Relaxed point defects in Bi2Sr7S10 (C2)

Each is one defect in a periodic cell, named by the atoms that it adds and removes. Nearby atoms may have rearranged, and its site needn't be the most stable one. Unless it was free, the lattice is the bulk crystal's, which may come from another functional.

One S vacancy (Bi8S39Sr28), relaxed in r2SCAN+rVV10:
75
Lattice="0 -11.9637 0 -13.2201 -23.9274 -0.0011 0.1933 -23.9274 -13.4216" pbc="T T T"
Sr -9.032 -47.878 -12.165
Sr -9.032 -41.873 -12.165
Sr -2.422 -26.93 -12.189
Sr -2.968 -32.912 -12.035
S -9.234 -44.875 -11.912
S -9.117 -38.893 -11.917
S -2.51 -35.839 -11.939
S -2.51 -29.984 -11.939
Sr -11.847 -50.857 -10.823
Sr -5.262 -35.949 -10.804
Sr -5.262 -29.874 -10.804
S -11.897 -47.816 -10.634
Sr -11.806 -44.875 -10.608
S -11.897 -41.934 -10.634
S -5.261 -38.894 -10.601
S -5.363 -32.912 -10.524
Bi -7.757 -38.893 -9.579
Bi -1.173 -29.918 -9.581
Bi -1.173 -23.941 -9.582
Bi -7.83 -32.911 -9.527
S -1.285 -20.949 -9.492
S -7.867 -41.899 -9.411
S -7.867 -35.892 -9.41
S -1.245 -26.931 -9.433
S -10.48 -38.893 -8.084
S -3.852 -29.926 -8.075
S -3.852 -23.934 -8.076
S -10.485 -44.875 -8.05
Sr -10.496 -41.853 -8.022
Sr -10.496 -35.934 -8.022
Sr -3.888 -32.912 -8.004
Sr -3.874 -26.93 -8.018
S -6.513 -32.912 -6.711
Sr -6.513 -29.909 -6.711
S -6.513 -26.93 -6.711
Sr -6.513 -23.952 -6.711
Sr 0.097 -20.948 -6.711
S 0.097 -17.967 -6.711
Sr 0.097 -14.966 -6.711
S 0.097 -11.965 -6.711
Sr -9.139 -32.912 -5.418
Sr -9.153 -26.93 -5.405
Sr -2.53 -23.97 -5.4
S -2.541 -20.948 -5.373
Sr -2.531 -17.925 -5.4
S -9.175 -35.898 -5.347
S -9.175 -29.926 -5.347
S -2.547 -14.966 -5.338
S -11.781 -38.895 -3.989
S -5.16 -23.928 -4.012
S -5.16 -17.972 -4.012
S -11.742 -32.912 -3.931
Bi -5.197 -20.948 -3.896
Bi -11.854 -35.905 -3.841
Bi -11.854 -29.918 -3.841
Bi -5.269 -26.929 -3.843
S -7.664 -20.948 -2.899
S -7.765 -26.93 -2.822
S -1.13 -18.007 -2.788
S -1.13 -11.925 -2.788
Sr -1.221 -8.984 -2.815
Sr -7.765 -29.874 -2.619
Sr -7.765 -23.985 -2.619
Sr -1.18 -14.966 -2.599
S -10.517 -29.984 -1.484
S -10.517 -23.875 -1.484
S -3.792 -20.948 -1.511
S -3.91 -14.966 -1.506
Sr -10.059 -20.948 -1.388
Sr -3.995 -17.946 -1.258
Sr -3.995 -11.987 -1.258
Sr -10.605 -26.93 -1.234
S -6.61 -23.811 -0.001
S -6.61 -18.084 -0.001
S 0 -3.002 0
